Relaxed structures from a DFT study of LiNbO3 (R3c); LiNbO3-type structure, in shear on (01-12) along [01-1-1]

They can include metastable forms, forms that only their symmetry keeps from distorting, and reference structures, such as a clean host or a free molecule. Many lattices were held, and may come from another functional.

The crystal (LiNbO3), relaxed in r2SCAN with its shear strain held at 1.4% and its other strains free:
{"group": "Cc", "cell": {"a": 8.955, "b": 5.139, "c": 5.499, "beta": 123.23}, "sites": [["Li", "4a", 0.4683, 0.2498, 0.1549], ["Nb", "4a", 0.2502, 0.2499, 0.5], ["O", "4a", 0.015, 0.123, 0.3106], ["O", "4a", 0.2095, 0.4292, 0.8099], ["O", "4a", 0.336, 0.0554, 0.3116]]}

The crystal (LiNbO3), relaxed in r2SCAN with its shear strain held at 3.5% and its other strains free:
{"group": "Cc", "cell": {"a": 9.044, "b": 5.142, "c": 5.502, "beta": 124.07}, "sites": [["Li", "4a", 0.4694, 0.2494, 0.1569], ["Nb", "4a", 0.2501, 0.2495, 0.4995], ["O", "4a", 0.0147, 0.1233, 0.31], ["O", "4a", 0.2095, 0.4302, 0.8079], ["O", "4a", 0.3353, 0.0545, 0.3126]]}

The crystal (LiNbO3), relaxed in r2SCAN with its shear strain held at 7% and its other strains free:
{"group": "Cc", "cell": {"a": 9.203, "b": 5.149, "c": 5.505, "beta": 125.41}, "sites": [["Li", "4a", 0.4713, 0.2489, 0.1599], ["Nb", "4a", 0.2497, 0.2488, 0.4985], ["O", "4a", 0.0144, 0.1241, 0.3092], ["O", "4a", 0.2097, 0.4323, 0.8045], ["O", "4a", 0.334, 0.0523, 0.3149]]}

The crystal (LiNbO3), relaxed in r2SCAN with its shear strain held at 10.5% and its other strains free:
{"group": "Cc", "cell": {"a": 9.278, "b": 5.149, "c": 5.502, "beta": 125.69}, "sites": [["Li", "4a", 0.0273, 0.2527, 0.7193], ["Nb", "4a", 0.2522, 0.2534, 0.5016], ["O", "4a", 0.1664, 0.4525, 0.1523], ["O", "4a", 0.2899, 0.0645, 0.8796], ["O", "4a", 0.4852, 0.3765, 0.7762]]}

The crystal (LiNbO3), relaxed in r2SCAN with its shear strain held at 14% and its other strains free:
{"group": "Cc", "cell": {"a": 9.166, "b": 5.147, "c": 5.483, "beta": 124.03}, "sites": [["Li", "4a", 0.0265, 0.2562, 0.7259], ["Nb", "4a", 0.2553, 0.2565, 0.5065], ["O", "4a", 0.1657, 0.458, 0.1567], ["O", "4a", 0.2896, 0.0603, 0.8723], ["O", "4a", 0.4839, 0.3785, 0.7676]]}

The crystal (LiNbO3), relaxed in r2SCAN with its shear strain held at 12.25% and its other strains free:
{"group": "Cc", "cell": {"a": 9.216, "b": 5.151, "c": 5.489, "beta": 124.86}, "sites": [["Li", "4a", 0.0269, 0.2554, 0.7225], ["Nb", "4a", 0.2537, 0.2548, 0.5039], ["O", "4a", 0.1662, 0.4545, 0.1539], ["O", "4a", 0.2896, 0.0627, 0.8761], ["O", "4a", 0.4846, 0.377, 0.7726]]}

The crystal (LiNbO3), relaxed in r2SCAN with its shear strain held at 16.63% and its other strains free:
{"group": "Cc", "cell": {"a": 9.129, "b": 5.138, "c": 5.46, "beta": 122.51}, "sites": [["Li", "4a", 0.0279, 0.2665, 0.7465], ["Nb", "4a", 0.259, 0.2606, 0.514], ["O", "4a", 0.163, 0.4656, 0.1582], ["O", "4a", 0.2902, 0.0532, 0.8608], ["O", "4a", 0.4809, 0.3846, 0.7495]]}

The crystal (LiNbO3), relaxed in r2SCAN with its shear strain held at 15.75% and its other strains free:
{"group": "Cc", "cell": {"a": 9.137, "b": 5.14, "c": 5.463, "beta": 122.99}, "sites": [["Li", "4a", 0.0274, 0.2637, 0.7393], ["Nb", "4a", 0.2578, 0.2592, 0.5116], ["O", "4a", 0.1639, 0.4624, 0.157], ["O", "4a", 0.2898, 0.0565, 0.8655], ["O", "4a", 0.482, 0.3821, 0.7557]]}

The crystal (LiNbO3), relaxed in PBEsol with its shear strain held at 1.4% and its other strains free:
{"group": "Cc", "cell": {"a": 8.954, "b": 5.138, "c": 5.483, "beta": 123.32}, "sites": [["Li", "4a", 0.469, 0.2497, 0.1567], ["Nb", "4a", 0.2509, 0.2498, 0.5023], ["O", "4a", 0.0144, 0.125, 0.3093], ["O", "4a", 0.2101, 0.43, 0.8084], ["O", "4a", 0.3347, 0.0541, 0.3103]]}

The crystal (LiNbO3), relaxed in PBEsol with its shear strain held at 3.5% and its other strains free:
{"group": "Cc", "cell": {"a": 9.043, "b": 5.142, "c": 5.485, "beta": 124.16}, "sites": [["Li", "4a", 0.4702, 0.2493, 0.1591], ["Nb", "4a", 0.2508, 0.2495, 0.5017], ["O", "4a", 0.0141, 0.1252, 0.3087], ["O", "4a", 0.21, 0.431, 0.8062], ["O", "4a", 0.334, 0.0532, 0.3113]]}

The crystal (LiNbO3), relaxed in PBEsol with its shear strain held at 7% and its other strains free:
{"group": "Cc", "cell": {"a": 9.204, "b": 5.147, "c": 5.486, "beta": 125.46}, "sites": [["Li", "4a", 0.472, 0.2484, 0.1631], ["Nb", "4a", 0.2499, 0.2484, 0.5005], ["O", "4a", 0.0138, 0.1256, 0.3073], ["O", "4a", 0.2102, 0.4333, 0.8024], ["O", "4a", 0.333, 0.0509, 0.3137]]}

The crystal (LiNbO3), relaxed in PBEsol with its shear strain held at 10.5% and its other strains free:
{"group": "Cc", "cell": {"a": 9.236, "b": 5.15, "c": 5.481, "beta": 125.51}, "sites": [["Li", "4a", 0.474, 0.2532, 0.2804], ["Nb", "4a", 0.2483, 0.2533, 0.4974], ["O", "4a", 0.0139, 0.3747, 0.2229], ["O", "4a", 0.2102, 0.0637, 0.1229], ["O", "4a", 0.3326, 0.4529, 0.8474]]}

The crystal (LiNbO3), relaxed in PBEsol with its shear strain held at 14% and its other strains free:
{"group": "Cc", "cell": {"a": 9.123, "b": 5.149, "c": 5.476, "beta": 123.96}, "sites": [["Li", "4a", 0.0236, 0.2571, 0.7217], ["Nb", "4a", 0.2546, 0.2562, 0.5071], ["O", "4a", 0.1667, 0.4602, 0.1595], ["O", "4a", 0.2905, 0.0581, 0.8703], ["O", "4a", 0.4855, 0.3769, 0.7704]]}

The crystal (LiNbO3), relaxed in PBEsol with its shear strain held at 12.25% and its other strains free:
{"group": "Cc", "cell": {"a": 9.176, "b": 5.15, "c": 5.48, "beta": 124.76}, "sites": [["Li", "4a", 0.0249, 0.255, 0.7206], ["Nb", "4a", 0.253, 0.2546, 0.5045], ["O", "4a", 0.1672, 0.4563, 0.1559], ["O", "4a", 0.2901, 0.0611, 0.8739], ["O", "4a", 0.4859, 0.3757, 0.7741]]}

The crystal (LiNbO3), relaxed in PBEsol with its shear strain held at 14.87% and its other strains free:
{"group": "Cc", "cell": {"a": 9.106, "b": 5.143, "c": 5.461, "beta": 123.41}, "sites": [["Li", "4a", 0.0249, 0.2627, 0.7325], ["Nb", "4a", 0.2561, 0.2578, 0.5099], ["O", "4a", 0.1652, 0.4618, 0.1576], ["O", "4a", 0.2904, 0.0565, 0.8663], ["O", "4a", 0.4843, 0.379, 0.7626]]}

The crystal (LiNbO3), relaxed in PBEsol with its shear strain held at 16.19% and its other strains free:
{"group": "Cc", "cell": {"a": 9.085, "b": 5.139, "c": 5.458, "beta": 122.74}, "sites": [["Li", "4a", 0.0234, 0.2698, 0.7436], ["Nb", "4a", 0.2581, 0.2601, 0.5135], ["O", "4a", 0.1636, 0.468, 0.1603], ["O", "4a", 0.2927, 0.0497, 0.859], ["O", "4a", 0.4832, 0.3838, 0.7526]]}

The crystal (LiNbO3), relaxed in PBEsol with its shear strain held at 15.75% and its other strains free:
{"group": "Cc", "cell": {"a": 9.089, "b": 5.141, "c": 5.456, "beta": 122.95}, "sites": [["Li", "4a", 0.0248, 0.2661, 0.7395], ["Nb", "4a", 0.2573, 0.2592, 0.512], ["O", "4a", 0.1642, 0.4649, 0.1587], ["O", "4a", 0.2912, 0.0533, 0.8623], ["O", "4a", 0.4835, 0.3815, 0.7565]]}

The crystal (LiNbO3), relaxed in PBEsol with its shear strain held at 15.38% and its other strains free:
{"group": "Cc", "cell": {"a": 9.097, "b": 5.141, "c": 5.458, "beta": 123.13}, "sites": [["Li", "4a", 0.0251, 0.2642, 0.7371], ["Nb", "4a", 0.2568, 0.2586, 0.5112], ["O", "4a", 0.1646, 0.4634, 0.158], ["O", "4a", 0.2907, 0.0548, 0.8639], ["O", "4a", 0.4838, 0.3805, 0.7589]]}

The crystal (LiNbO3), relaxed in RPBE with its shear strain held at 1.4% and its other strains free:
{"group": "Cc", "cell": {"a": 9.149, "b": 5.253, "c": 5.624, "beta": 123.3}, "sites": [["Li", "4a", 0.4684, 0.2503, 0.154], ["Nb", "4a", 0.2491, 0.2499, 0.4961], ["O", "4a", 0.017, 0.1304, 0.3121], ["O", "4a", 0.2125, 0.4357, 0.8114], ["O", "4a", 0.3318, 0.0539, 0.3134]]}

The crystal (LiNbO3), relaxed in RPBE with its shear strain held at 3.5% and its other strains free:
{"group": "Cc", "cell": {"a": 9.232, "b": 5.26, "c": 5.636, "beta": 124.24}, "sites": [["Li", "4a", 0.4702, 0.2511, 0.1554], ["Nb", "4a", 0.2499, 0.2502, 0.496], ["O", "4a", 0.0163, 0.1312, 0.3118], ["O", "4a", 0.2121, 0.4368, 0.8095], ["O", "4a", 0.3305, 0.053, 0.3143]]}

The crystal (LiNbO3), relaxed in RPBE with its shear strain held at 7% and its other strains free:
{"group": "Cc", "cell": {"a": 9.389, "b": 5.275, "c": 5.669, "beta": 125.8}, "sites": [["Li", "4a", 0.4742, 0.2549, 0.155], ["Nb", "4a", 0.251, 0.2502, 0.4962], ["O", "4a", 0.015, 0.133, 0.3123], ["O", "4a", 0.2115, 0.4399, 0.8062], ["O", "4a", 0.3273, 0.0493, 0.3173]]}

The crystal (LiNbO3), relaxed in RPBE with its shear strain held at 10.5% and its other strains free:
{"group": "Cc", "cell": {"a": 9.457, "b": 5.274, "c": 5.677, "beta": 126.22}, "sites": [["Li", "4a", 0.0362, 0.2558, 0.8583], ["Nb", "4a", 0.2612, 0.2494, 0.5152], ["O", "4a", 0.1848, 0.0454, 0.6902], ["O", "4a", 0.3002, 0.442, 0.2076], ["O", "4a", 0.4967, 0.1325, 0.6996]]}

The crystal (LiNbO3), relaxed in RPBE with its shear strain held at 5.25% and its other strains free:
{"group": "Cc", "cell": {"a": 9.307, "b": 5.267, "c": 5.649, "beta": 125.01}, "sites": [["Li", "4a", 0.4718, 0.2525, 0.1556], ["Nb", "4a", 0.2504, 0.2502, 0.496], ["O", "4a", 0.0157, 0.132, 0.3119], ["O", "4a", 0.2119, 0.438, 0.808], ["O", "4a", 0.3291, 0.0515, 0.3154]]}

The crystal (LiNbO3), relaxed in RPBE with its shear strain held at 6.12% and its other strains free:
{"group": "Cc", "cell": {"a": 9.347, "b": 5.27, "c": 5.658, "beta": 125.39}, "sites": [["Li", "4a", 0.4728, 0.2536, 0.1553], ["Nb", "4a", 0.2507, 0.2502, 0.4961], ["O", "4a", 0.0154, 0.1324, 0.312], ["O", "4a", 0.2118, 0.4388, 0.8072], ["O", "4a", 0.3283, 0.0505, 0.3164]]}

The crystal (LiNbO3), relaxed in RPBE with its shear strain held at 7.88% and its other strains free:
{"group": "Cc", "cell": {"a": 9.433, "b": 5.279, "c": 5.687, "beta": 126.22}, "sites": [["Li", "4a", 0.476, 0.257, 0.1533], ["Nb", "4a", 0.2514, 0.2504, 0.4966], ["O", "4a", 0.0144, 0.1334, 0.3128], ["O", "4a", 0.2111, 0.4413, 0.8048], ["O", "4a", 0.3261, 0.0472, 0.3194]]}

The crystal (LiNbO3), relaxed in RPBE with its shear strain held at 9.63% and its other strains free:
{"group": "Cc", "cell": {"a": 9.578, "b": 5.294, "c": 5.822, "beta": 127.4}, "sites": [["Li", "4a", 0.4885, 0.2309, 0.3339], ["Nb", "4a", 0.2536, 0.2489, 0.5059], ["O", "4a", 0.0108, 0.3664, 0.208], ["O", "4a", 0.2068, 0.0443, 0.123], ["O", "4a", 0.3193, 0.4728, 0.8002]]}

The crystal (LiNbO3), relaxed in RPBE with its shear strain held at 9.19% and its other strains free:
{"group": "Cc", "cell": {"a": 9.527, "b": 5.291, "c": 5.766, "beta": 127.08}, "sites": [["Li", "4a", 0.4831, 0.2647, 0.1461], ["Nb", "4a", 0.2531, 0.2513, 0.4994], ["O", "4a", 0.0122, 0.1344, 0.3141], ["O", "4a", 0.2089, 0.4479, 0.7986], ["O", "4a", 0.3217, 0.0374, 0.3288]]}

The crystal (LiNbO3), relaxed in RPBE with its shear strain held at 8.75% and its other strains free:
{"group": "Cc", "cell": {"a": 9.487, "b": 5.288, "c": 5.727, "beta": 126.75}, "sites": [["Li", "4a", 0.4797, 0.261, 0.1494], ["Nb", "4a", 0.2525, 0.2511, 0.498], ["O", "4a", 0.0132, 0.1343, 0.3139], ["O", "4a", 0.21, 0.4443, 0.8019], ["O", "4a", 0.3236, 0.0427, 0.3238]]}

The crystal (LiNbO3), relaxed in RPBE with its shear strain held at 8.37% and its other strains free:
{"group": "Cc", "cell": {"a": 9.459, "b": 5.284, "c": 5.705, "beta": 126.51}, "sites": [["Li", "4a", 0.4777, 0.2589, 0.1516], ["Nb", "4a", 0.252, 0.2508, 0.4973], ["O", "4a", 0.0138, 0.1339, 0.3134], ["O", "4a", 0.2106, 0.4426, 0.8035], ["O", "4a", 0.3249, 0.0453, 0.3213]]}
